Relaxed crystal structures

CaV(PO4)2 (C2/m), relaxed in r2SCAN+U:
{"group": "C2/m", "cell": {"a": 7.852, "b": 5.22, "c": 7, "beta": 92.86}, "sites": [["Ca", "2a", 0, 0, 0], ["V", "2c", 0, 0, 0.5], ["P", "4i", 0.3641, 0, 0.7261], ["O", "4i", 0.2298, 0, 0.5554], ["O", "4i", 0.2889, 0, 0.9186], ["O", "8j", 0.0266, 0.2554, 0.2953]]}

Ca3ZnV4(PO4)8 (C2/m), relaxed in r2SCAN+U:
{"group": "C2/m", "cell": {"a": 13.702, "b": 10.465, "c": 10.294, "beta": 130.52}, "sites": [["Ca", "2a", 0, 0, 0], ["Ca", "4f", 0.25, 0.25, 0.5], ["Zn", "2b", 0, 0.5, 0], ["V", "4h", 0, 0.2468, 0.5], ["V", "4i", 0.2613, 0, 0.0125], ["P", "4i", 0.1952, 0, 0.6588], ["P", "4i", 0.322, 0, 0.368], ["P", "8j", 0.0654, 0.2462, 0.8632], ["O", "4i", 0.1663, 0, 0.7812], ["O", "4i", 0.1844, 0, 0.2886], ["O", "4i", 0.3374, 0, 0.7515], ["O", "4i", 0.3464, 0, 0.2404], ["O", "8j", 0.0716, 0.2343, 0.2146], ["O", "8j", 0.0837, 0.2454, 0.7285], ["O", "8j", 0.1131, 0.3773, 0.5226], ["O", "8j", 0.1196, 0.3756, 0.9608], ["O", "8j", 0.1297, 0.1207, 0.5454], ["O", "8j", 0.1431, 0.1313, 0.9833]]}

Ca3InV4(PO4)8 (Cm), relaxed in r2SCAN+U:
{"group": "Cm", "cell": {"a": 13.7, "b": 10.475, "c": 10.269, "beta": 129.94}, "sites": [["Ca", "2a", 0, 0, 0], ["Ca", "4b", 0.2387, 0.2398, 0.4685], ["In", "2a", 0.4873, 0, 0.9759], ["V", "2a", 0.2442, 0, 0.9853], ["V", "2a", 0.7286, 0, 0.9654], ["V", "4b", 0.4957, 0.2507, 0.4818], ["P", "2a", 0.1782, 0, 0.6281], ["P", "2a", 0.3198, 0, 0.3523], ["P", "2a", 0.677, 0, 0.6193], ["P", "2a", 0.8009, 0, 0.3273], ["P", "4b", 0.0504, 0.2463, 0.8364], ["P", "4b", 0.4251, 0.254, 0.1133], ["O", "2a", 0.1487, 0, 0.747], ["O", "2a", 0.1859, 0, 0.2892], ["O", "2a", 0.3198, 0, 0.7141], ["O", "2a", 0.3396, 0, 0.223], ["O", "2a", 0.6447, 0, 0.7404], ["O", "2a", 0.6592, 0, 0.2406], ["O", "2a", 0.8157, 0, 0.7099], ["O", "2a", 0.8212, 0, 0.1959], ["O", "4b", 0.0596, 0.2289, 0.183], ["O", "4b", 0.0774, 0.2467, 0.7102], ["O", "4b", 0.105, 0.3771, 0.9379], ["O", "4b", 0.1135, 0.3773, 0.5095], ["O", "4b", 0.1162, 0.1206, 0.5143], ["O", "4b", 0.124, 0.1337, 0.9581], ["O", "4b", 0.345, 0.3685, 0.9959], ["O", "4b", 0.3645, 0.3783, 0.4361], ["O", "4b", 0.3737, 0.1255, 0.0133], ["O", "4b", 0.385, 0.1225, 0.4623], ["O", "4b", 0.4107, 0.2498, 0.2513], ["O", "4b", 0.4124, 0.2563, 0.7521]]}

Ca3SnV4(PO4)8 (Cm), relaxed in r2SCAN+U:
{"group": "Cm", "cell": {"a": 14.186, "b": 10.432, "c": 10.333, "beta": 130.22}, "sites": [["Ca", "2a", 0, 0, 0], ["Ca", "4b", 0.2471, 0.2621, 0.4839], ["Sn", "2a", 0.4809, 0, 0.9746], ["V", "2a", 0.2407, 0, 0.9877], ["V", "2a", 0.7496, 0, 0.9963], ["V", "4b", 0.0024, 0.2519, 0.4946], ["P", "2a", 0.1763, 0, 0.6248], ["P", "2a", 0.3179, 0, 0.356], ["P", "2a", 0.6836, 0, 0.6357], ["P", "2a", 0.8256, 0, 0.3702], ["P", "4b", 0.0673, 0.2513, 0.8522], ["P", "4b", 0.4274, 0.2494, 0.1286], ["O", "2a", 0.1597, 0, 0.759], ["O", "2a", 0.186, 0, 0.2836], ["O", "2a", 0.3104, 0, 0.703], ["O", "2a", 0.3296, 0, 0.2156], ["O", "2a", 0.6642, 0, 0.7672], ["O", "2a", 0.7012, 0, 0.3237], ["O", "2a", 0.8166, 0, 0.7131], ["O", "2a", 0.8294, 0, 0.2237], ["O", "4b", 0.0588, 0.2544, 0.1994], ["O", "4b", 0.0885, 0.2507, 0.7222], ["O", "4b", 0.1151, 0.123, 0.5172], ["O", "4b", 0.1187, 0.3784, 0.5249], ["O", "4b", 0.125, 0.1255, 0.9568], ["O", "4b", 0.1391, 0.3683, 0.9677], ["O", "4b", 0.3549, 0.1307, 0.0138], ["O", "4b", 0.3662, 0.3744, 0.0254], ["O", "4b", 0.3838, 0.1225, 0.4631], ["O", "4b", 0.3935, 0.3769, 0.4745], ["O", "4b", 0.4135, 0.248, 0.2654], ["O", "4b", 0.4341, 0.242, 0.7731]]}

Ca3SnV4(PO4)8 (Cm), relaxed in HSE06:
{"group": "Cm", "cell": {"a": 14.304, "b": 10.396, "c": 10.486, "beta": 130.61}, "sites": [["Ca", "2a", 0, 0, 0], ["Ca", "4b", 0.246, 0.2657, 0.4791], ["Sn", "2a", 0.4801, 0, 0.9748], ["V", "2a", 0.2388, 0, 0.9847], ["V", "2a", 0.7471, 0, 0.9929], ["V", "4b", 0.0032, 0.2519, 0.493], ["P", "2a", 0.1779, 0, 0.6286], ["P", "2a", 0.3167, 0, 0.35], ["P", "2a", 0.6855, 0, 0.6388], ["P", "2a", 0.8243, 0, 0.3652], ["P", "4b", 0.0639, 0.251, 0.8437], ["P", "4b", 0.4275, 0.2493, 0.1294], ["O", "2a", 0.1624, 0, 0.7616], ["O", "2a", 0.1861, 0, 0.28], ["O", "2a", 0.3118, 0, 0.7092], ["O", "2a", 0.3232, 0, 0.2071], ["O", "2a", 0.6681, 0, 0.7701], ["O", "2a", 0.7034, 0, 0.3267], ["O", "2a", 0.8178, 0, 0.7167], ["O", "2a", 0.8198, 0, 0.2137], ["O", "4b", 0.0573, 0.2546, 0.1969], ["O", "4b", 0.084, 0.2506, 0.7148], ["O", "4b", 0.117, 0.1229, 0.5217], ["O", "4b", 0.1206, 0.3784, 0.5289], ["O", "4b", 0.1223, 0.1256, 0.9484], ["O", "4b", 0.1347, 0.3688, 0.957], ["O", "4b", 0.3546, 0.1306, 0.0165], ["O", "4b", 0.3659, 0.3749, 0.0289], ["O", "4b", 0.3833, 0.1226, 0.4553], ["O", "4b", 0.393, 0.3767, 0.4664], ["O", "4b", 0.419, 0.2477, 0.2691], ["O", "4b", 0.4312, 0.2432, 0.7633]]}

Ca3AgV4(PO4)8 (C2/m), relaxed in r2SCAN+U:
{"group": "C2/m", "cell": {"a": 13.977, "b": 10.44, "c": 10.388, "beta": 130.79}, "sites": [["Ag", "2a", 0, 0, 0], ["Ca", "2b", 0, 0.5, 0], ["Ca", "4f", 0.25, 0.25, 0.5], ["V", "4h", 0, 0.2518, 0.5], ["V", "4i", 0.2446, 0, 0.9931], ["P", "4i", 0.1796, 0, 0.6349], ["P", "4i", 0.3118, 0, 0.3517], ["P", "8j", 0.068, 0.2528, 0.8607], ["O", "4i", 0.1597, 0, 0.7656], ["O", "4i", 0.1745, 0, 0.2718], ["O", "4i", 0.3151, 0, 0.713], ["O", "4i", 0.3323, 0, 0.2223], ["O", "8j", 0.067, 0.2568, 0.2167], ["O", "8j", 0.0859, 0.2544, 0.7277], ["O", "8j", 0.1144, 0.1226, 0.5258], ["O", "8j", 0.1226, 0.3786, 0.5368], ["O", "8j", 0.1335, 0.1286, 0.9662], ["O", "8j", 0.1372, 0.3725, 0.9751]]}

SrCa3V4(PO4)8 (C2/m), relaxed in r2SCAN+U:
{"group": "C2/m", "cell": {"a": 14.191, "b": 10.427, "c": 10.288, "beta": 130.17}, "sites": [["Sr", "2a", 0, 0, 0], ["Ca", "2b", 0, 0.5, 0], ["Ca", "4f", 0.25, 0.25, 0.5], ["V", "4h", 0, 0.2484, 0.5], ["V", "4i", 0.257, 0, 0.0071], ["P", "4i", 0.1832, 0, 0.6392], ["P", "4i", 0.3252, 0, 0.3738], ["P", "8j", 0.0712, 0.2473, 0.8641], ["O", "4i", 0.1691, 0, 0.7771], ["O", "4i", 0.1953, 0, 0.307], ["O", "4i", 0.3153, 0, 0.7125], ["O", "4i", 0.3388, 0, 0.2354], ["O", "8j", 0.0606, 0.2383, 0.2094], ["O", "8j", 0.0878, 0.2478, 0.729], ["O", "8j", 0.11, 0.3768, 0.5191], ["O", "8j", 0.1176, 0.1222, 0.5302], ["O", "8j", 0.1279, 0.3743, 0.9655], ["O", "8j", 0.145, 0.131, 0.9806]]}

Ca3MnV4(PO4)8 (C2/m), relaxed in r2SCAN+U:
{"group": "C2/m", "cell": {"a": 13.806, "b": 10.455, "c": 10.265, "beta": 130.28}, "sites": [["Ca", "2a", 0, 0, 0], ["Ca", "4f", 0.25, 0.25, 0.5], ["Mn", "2b", 0, 0.5, 0], ["V", "4h", 0, 0.2481, 0.5], ["V", "4i", 0.2577, 0, 0.0083], ["P", "4i", 0.1895, 0, 0.6494], ["P", "4i", 0.3212, 0, 0.367], ["P", "8j", 0.0667, 0.2471, 0.8636], ["O", "4i", 0.1655, 0, 0.7775], ["O", "4i", 0.1851, 0, 0.2891], ["O", "4i", 0.3284, 0, 0.7351], ["O", "4i", 0.3437, 0, 0.237], ["O", "8j", 0.0692, 0.238, 0.2136], ["O", "8j", 0.0855, 0.2472, 0.7295], ["O", "8j", 0.1138, 0.3775, 0.5235], ["O", "8j", 0.1238, 0.1213, 0.5376], ["O", "8j", 0.1237, 0.3747, 0.9649], ["O", "8j", 0.1408, 0.1301, 0.9807]]}

Ca3PdV4(PO4)8 (C2/m), relaxed in r2SCAN+U:
{"group": "C2/m", "cell": {"a": 13.787, "b": 10.451, "c": 10.229, "beta": 129.98}, "sites": [["Ca", "2a", 0, 0, 0], ["Ca", "4f", 0.25, 0.25, 0.5], ["Pd", "2b", 0, 0.5, 0], ["V", "4h", 0, 0.2484, 0.5], ["V", "4i", 0.2592, 0, 0.0086], ["P", "4i", 0.1884, 0, 0.6452], ["P", "4i", 0.3214, 0, 0.367], ["P", "8j", 0.0662, 0.2462, 0.8635], ["O", "4i", 0.1689, 0, 0.7784], ["O", "4i", 0.1856, 0, 0.2887], ["O", "4i", 0.3254, 0, 0.7221], ["O", "4i", 0.3444, 0, 0.2366], ["O", "8j", 0.0692, 0.235, 0.2136], ["O", "8j", 0.0862, 0.248, 0.7301], ["O", "8j", 0.1138, 0.3776, 0.5236], ["O", "8j", 0.1216, 0.1213, 0.5343], ["O", "8j", 0.1224, 0.3743, 0.9655], ["O", "8j", 0.1419, 0.1298, 0.9811]]}
